Relaxed structures: P-3m1 Pr2O2S(01-11) on Fd-3m Si(100)

4 cells of Pr2O2S(01-11) on 8 of Si(100), with [1-213] along [011]; the film is strained by −0.7% and −3.3% in the plane and +1.5% along its normal. The learned potential PET-MAD placed the film on the substrate, for up to three pairs of terminations. DFT then relaxed up to 6 Å on each side of the interface, with the rest of the substrate held and the rest of the film rigid, and the same atoms of each slab alone.

The interface (16 H, 48 O, 48 Pr, 24 S and 136 Si atoms), relaxed in r2SCAN+rVV10:
272
Lattice="-7.6806 0 0 -3.8403 -15.3612 0 0 0 56" pbc="T T F"
H -9.598 -13.702 6.869
H -5.758 -13.702 6.869
H -9.598 -9.861 6.869
H -5.758 -9.861 6.869
H -5.758 -6.021 6.869
H -1.918 -6.021 6.869
H -5.758 -2.181 6.869
H -1.918 -2.181 6.869
H -9.606 -11.671 8.018
H -5.766 -11.671 8.018
H -9.606 -7.83 8.018
H -5.766 -7.83 8.018
H -5.766 -3.99 8.018
H -1.926 -3.99 8.018
H -5.766 -0.15 8.018
H -1.926 -0.15 8.018
Si -9.601 -13.138 8.242
Si -5.761 -13.138 8.242
Si -9.601 -9.298 8.242
Si -5.761 -9.298 8.242
Si -5.761 -5.457 8.242
Si -1.92 -5.457 8.242
Si -5.761 -1.617 8.242
Si -1.92 -1.617 8.242
Si -7.682 -13.466 9.533
Si -3.842 -13.466 9.533
Si -7.682 -9.625 9.533
Si -3.842 -9.625 9.533
Si -7.682 -5.785 9.533
Si -3.842 -5.785 9.533
Si -7.682 -1.945 9.533
Si -3.842 -1.945 9.533
Si -7.68 -11.543 10.89
Si -3.84 -11.543 10.89
Si -7.68 -7.703 10.89
Si -3.84 -7.703 10.89
Si -7.68 -3.863 10.89
Si -3.84 -3.863 10.89
Si -7.68 -0.022 10.89
Si -3.84 -0.022 10.89
Si -9.601 -15.359 12.246
Si -5.761 -15.359 12.246
Si -9.601 -11.519 12.246
Si -5.761 -11.519 12.246
Si -5.761 -7.679 12.246
Si -1.921 -7.679 12.246
Si -5.761 -3.838 12.246
Si -1.921 -3.838 12.246
Si -9.601 -13.441 13.601
Si -5.76 -13.441 13.601
Si -9.601 -9.601 13.601
Si -5.76 -9.601 13.601
Si -5.76 -5.76 13.601
Si -1.92 -5.76 13.601
Si -5.76 -1.92 13.601
Si -1.92 -1.92 13.601
Si -7.681 -13.441 14.958
Si -3.84 -13.441 14.958
Si -7.681 -9.601 14.958
Si -3.84 -9.601 14.958
Si -7.681 -5.76 14.958
Si -3.84 -5.76 14.958
Si -7.681 -1.92 14.958
Si -3.84 -1.92 14.958
Si -7.681 -11.521 16.316
Si -3.84 -11.521 16.316
Si -7.681 -7.681 16.316
Si -3.84 -7.681 16.316
Si -7.681 -3.84 16.316
Si -3.84 -3.84 16.316
Si -3.84 0 16.316
Si 0 0 16.316
Si -9.601 -11.521 17.674
Si -5.76 -11.521 17.674
Si -5.76 -7.681 17.674
Si -1.92 -7.681 17.674
Si -5.76 -3.84 17.674
Si -1.92 -3.84 17.674
Si -5.76 0 17.674
Si -1.92 0 17.674
Si -9.601 -13.441 19.031
Si -5.76 -13.441 19.031
Si -9.601 -9.601 19.031
Si -5.76 -9.601 19.031
Si -5.76 -5.76 19.031
Si -1.92 -5.76 19.031
Si -5.76 -1.92 19.031
Si -1.92 -1.92 19.031
Si -7.681 -13.441 20.389
Si -3.84 -13.441 20.389
Si -7.681 -9.601 20.389
Si -3.84 -9.601 20.389
Si -7.681 -5.76 20.389
Si -3.84 -5.76 20.389
Si -7.681 -1.92 20.389
Si -3.84 -1.92 20.389
Si -7.681 -11.521 21.747
Si -3.84 -11.521 21.747
Si -7.681 -7.681 21.747
Si -3.84 -7.681 21.747
Si -7.681 -3.84 21.747
Si -3.84 -3.84 21.747
Si -3.84 0 21.747
Si 0 0 21.747
Si -9.601 -11.521 23.105
Si -5.76 -11.521 23.105
Si -5.76 -7.681 23.105
Si -1.92 -7.681 23.105
Si -5.76 -3.84 23.105
Si -1.92 -3.84 23.105
Si -5.76 0 23.105
Si -1.92 0 23.105
Si -9.601 -13.441 24.462
Si -5.76 -13.441 24.462
Si -9.601 -9.601 24.462
Si -5.76 -9.601 24.462
Si -5.76 -5.76 24.462
Si -1.92 -5.76 24.462
Si -5.76 -1.92 24.462
Si -1.92 -1.92 24.462
Si -7.692 -13.442 25.766
Si -3.836 -9.662 25.824
Si -7.671 -9.501 25.809
Si -3.838 -5.835 25.829
Si -7.688 -5.677 25.834
Si -3.846 -1.944 25.781
Si -3.836 -13.454 25.885
Si -7.686 -1.934 25.889
Si -7.704 -11.49 27.034
Si -3.885 -3.873 27.107
Si -3.906 -0.005 27.097
Si -3.767 -7.788 27.2
Si -7.659 -7.562 27.193
Si -3.734 -11.535 27.273
Si -7.777 -3.826 27.328
Si -0.036 -0.016 27.28
Si -5.792 -11.555 28.422
Si -5.713 -7.724 28.536
Si -9.574 -15.331 28.572
Si -9.422 -11.45 28.604
Si -9.535 -7.712 28.593
Si -5.748 -3.923 28.571
Si -2.13 -3.819 28.634
Si -2.04 -0.122 28.573
Si -6.661 -13.493 29.391
Si -6.25 -9.692 29.738
Si -8.955 -13.422 29.819
Si -4.954 -5.843 29.778
Si -2.556 -5.804 29.827
Si -5.289 -1.958 29.771
Si -8.802 -9.557 29.93
Si -2.781 -1.904 29.907
O -5.234 -9.814 31.102
O -6.042 -2.016 31.313
O -5.39 -5.889 31.438
O -3.599 -13.613 31.973
Pr -5.088 -11.964 32.396
Pr -6.85 -4.235 32.409
Pr -0.153 -0.411 32.371
Pr -6.035 -8.097 32.486
S -6.581 -14.412 32.628
Pr -2.295 -9.171 32.728
S -8.39 -6.683 32.728
S -1.643 -2.978 32.739
Pr -9.234 -13.067 32.808
Pr -3.276 -5.39 32.759
Pr -4.146 -1.511 32.795
S -7.592 -10.63 32.866
O -3.103 -11.194 33.428
O -3.942 -7.577 33.423
O -4.84 -3.721 33.457
O -5.795 0.001 33.511
O -0.581 -0.567 34.743
O -5.397 -12.091 34.789
O -6.329 -8.244 34.812
O -7.236 -4.395 34.754
Pr -5.928 -14.265 35.553
Pr -6.902 -10.441 35.606
Pr -7.832 -6.573 35.592
Pr -1.103 -2.749 35.579
S -8.526 -12.917 35.744
S -9.452 -9.04 35.717
S -2.718 -5.233 35.713
S -3.677 -1.395 35.719
Pr -3.395 -11.523 35.857
Pr -4.321 -7.707 35.885
Pr -5.264 -3.857 35.882
Pr -6.259 -0.029 35.871
O -3.913 -13.722 36.668
O -4.856 -9.875 36.691
O -5.806 -6.036 36.686
O -6.773 -2.21 36.683
O -6.392 -14.413 37.937
O -7.352 -10.572 37.937
O -8.312 -6.732 37.937
O -1.591 -2.892 37.937
Pr -7.901 -12.776 38.72
Pr -8.861 -8.936 38.72
Pr -2.141 -5.096 38.72
Pr -3.101 -1.255 38.72
S -9.497 -15.234 38.876
S -10.457 -11.394 38.876
S -3.737 -7.553 38.876
S -4.697 -3.713 38.876
Pr -4.371 -13.858 39.035
Pr -5.331 -10.018 39.035
Pr -6.291 -6.178 39.035
Pr -7.251 -2.337 39.035
O -5.88 -12.223 39.819
O -6.84 -8.383 39.819
O -7.8 -4.542 39.819
O -1.08 -0.702 39.819
O -8.332 -12.882 41.075
O -9.292 -9.042 41.075
O -2.571 -5.201 41.075
O -3.531 -1.361 41.075
Pr -8.881 -15.086 41.857
Pr -9.841 -11.245 41.857
Pr -3.12 -7.405 41.857
Pr -4.08 -3.565 41.857
S -3.756 -13.703 42.014
S -4.716 -9.863 42.014
S -5.676 -6.023 42.014
S -6.636 -2.182 42.014
Pr -6.311 -12.327 42.173
Pr -7.271 -8.487 42.173
Pr -8.231 -4.647 42.173
Pr -1.51 -0.806 42.173
O -6.86 -14.532 42.957
O -7.82 -10.692 42.957
O -8.78 -6.852 42.957
O -2.059 -3.011 42.957
O -9.311 -15.191 44.213
O -10.271 -11.351 44.213
O -3.551 -7.511 44.213
O -4.511 -3.67 44.213
Pr -10.831 -13.542 44.987
Pr -4.111 -9.702 44.987
Pr -5.071 -5.861 44.987
Pr -6.031 -2.021 44.987
S -5.718 -12.177 45.161
S -6.678 -8.336 45.161
S -7.638 -4.496 45.161
S -0.918 -0.656 45.161
Pr -7.316 -14.654 45.364
Pr -8.276 -10.813 45.364
Pr -9.236 -6.973 45.364
Pr -2.516 -3.133 45.364
O -8.824 -13.001 46.154
O -9.784 -9.161 46.154
O -3.064 -5.321 46.154
O -4.024 -1.48 46.154
O -3.631 -13.683 47.295
O -4.591 -9.843 47.295
O -5.551 -6.003 47.295
O -6.511 -2.162 47.295
Pr -5.117 -12.021 48.081
Pr -6.077 -8.181 48.081
Pr -7.037 -4.341 48.081
Pr -0.316 -0.5 48.081
S -6.681 -14.487 48.527
Pr -9.324 -13.154 48.532
S -7.641 -10.647 48.527
Pr -2.604 -9.314 48.532
S -8.601 -6.806 48.527
Pr -3.564 -5.474 48.532
S -1.881 -2.966 48.527
Pr -4.524 -1.633 48.532
O -9.898 -15.349 49.128
O -3.178 -11.509 49.128
O -4.138 -7.669 49.128
O -5.098 -3.828 49.128

The strained slab of P-3m1 Pr2O2S(01-11) alone (48 O, 48 Pr and 24 S atoms), relaxed in r2SCAN+rVV10:
120
Lattice="-7.6806 0 0 -3.8403 -15.3612 0 0 0 30.72" pbc="T T F"
O -3.544 -13.336 6.714
O -4.504 -9.496 6.714
O -5.464 -5.655 6.714
O -6.424 -1.815 6.714
S -6.753 -14.194 7.384
Pr -5.06 -11.682 7.353
S -7.713 -10.354 7.384
Pr -6.021 -7.842 7.353
S -8.674 -6.513 7.384
Pr -6.981 -4.002 7.353
S -1.953 -2.673 7.384
Pr -0.26 -0.162 7.353
Pr -9.279 -12.823 7.782
Pr -2.558 -8.983 7.782
Pr -3.518 -5.142 7.782
Pr -4.478 -1.302 7.782
O -9.801 -14.997 8.56
O -3.08 -11.157 8.56
O -4.04 -7.317 8.56
O -5 -3.477 8.56
O -5.593 -11.845 9.682
O -6.553 -8.005 9.682
O -7.513 -4.165 9.682
O -0.792 -0.325 9.682
Pr -6.138 -14.031 10.463
Pr -7.098 -10.19 10.463
Pr -8.058 -6.35 10.463
Pr -1.337 -2.51 10.463
S -8.699 -12.669 10.673
S -9.659 -8.829 10.674
S -2.939 -4.988 10.674
S -3.899 -1.148 10.674
Pr -10.309 -15.148 10.847
Pr -3.588 -11.307 10.847
Pr -4.548 -7.467 10.847
Pr -5.508 -3.627 10.847
O -4.137 -13.49 11.602
O -5.097 -9.649 11.602
O -6.057 -5.809 11.602
O -7.017 -1.969 11.602
O -6.593 -14.168 12.857
O -7.553 -10.328 12.857
O -8.513 -6.488 12.857
O -1.793 -2.647 12.857
Pr -8.102 -12.532 13.639
Pr -9.062 -8.691 13.639
Pr -2.342 -4.851 13.639
Pr -3.302 -1.011 13.639
S -9.698 -14.99 13.795
S -2.978 -11.149 13.795
S -3.938 -7.309 13.795
S -4.898 -3.469 13.795
Pr -4.572 -13.614 13.955
Pr -5.533 -9.774 13.955
Pr -6.493 -5.933 13.955
Pr -7.453 -2.093 13.955
O -6.081 -11.978 14.738
O -7.042 -8.138 14.738
O -8.002 -4.298 14.738
O -1.281 -0.458 14.738
O -8.533 -12.637 15.994
O -9.493 -8.797 15.994
O -2.772 -4.957 15.994
O -3.732 -1.117 15.994
Pr -9.082 -14.841 16.776
Pr -10.042 -11.001 16.776
Pr -3.322 -7.161 16.776
Pr -4.282 -3.32 16.776
S -3.958 -13.459 16.933
S -4.918 -9.618 16.933
S -5.878 -5.778 16.933
S -6.838 -1.938 16.933
Pr -6.512 -12.083 17.092
Pr -7.472 -8.243 17.092
Pr -8.432 -4.402 17.092
Pr -1.712 -0.562 17.092
O -7.061 -14.288 17.876
O -8.021 -10.447 17.876
O -8.981 -6.607 17.876
O -2.261 -2.767 17.876
O -9.512 -14.947 19.132
O -2.792 -11.107 19.132
O -3.752 -7.266 19.132
O -4.712 -3.426 19.132
Pr -3.352 -13.297 19.906
Pr -4.312 -9.457 19.906
Pr -5.272 -5.617 19.906
Pr -6.232 -1.777 19.906
S -5.92 -11.932 20.081
S -6.88 -8.092 20.081
S -7.84 -4.252 20.081
S -1.119 -0.411 20.081
Pr -7.517 -14.409 20.283
Pr -8.477 -10.569 20.283
Pr -1.757 -6.729 20.283
Pr -2.717 -2.889 20.283
O -9.026 -12.757 21.073
O -2.305 -8.916 21.073
O -3.265 -5.076 21.073
O -4.225 -1.236 21.073
O -3.832 -13.439 22.215
O -4.792 -9.598 22.215
O -5.752 -5.758 22.215
O -6.712 -1.918 22.215
Pr -5.318 -11.777 23.001
Pr -6.278 -7.937 23.001
Pr -7.238 -4.096 23.001
Pr -0.518 -0.256 23.001
S -6.882 -14.243 23.446
S -7.842 -10.402 23.446
S -8.802 -6.562 23.446
S -2.082 -2.722 23.446
Pr -9.526 -12.91 23.451
Pr -2.805 -9.069 23.451
Pr -3.765 -5.229 23.451
Pr -4.725 -1.389 23.451
O -10.1 -15.105 24.047
O -3.379 -11.265 24.047
O -4.339 -7.424 24.047
O -5.299 -3.584 24.047
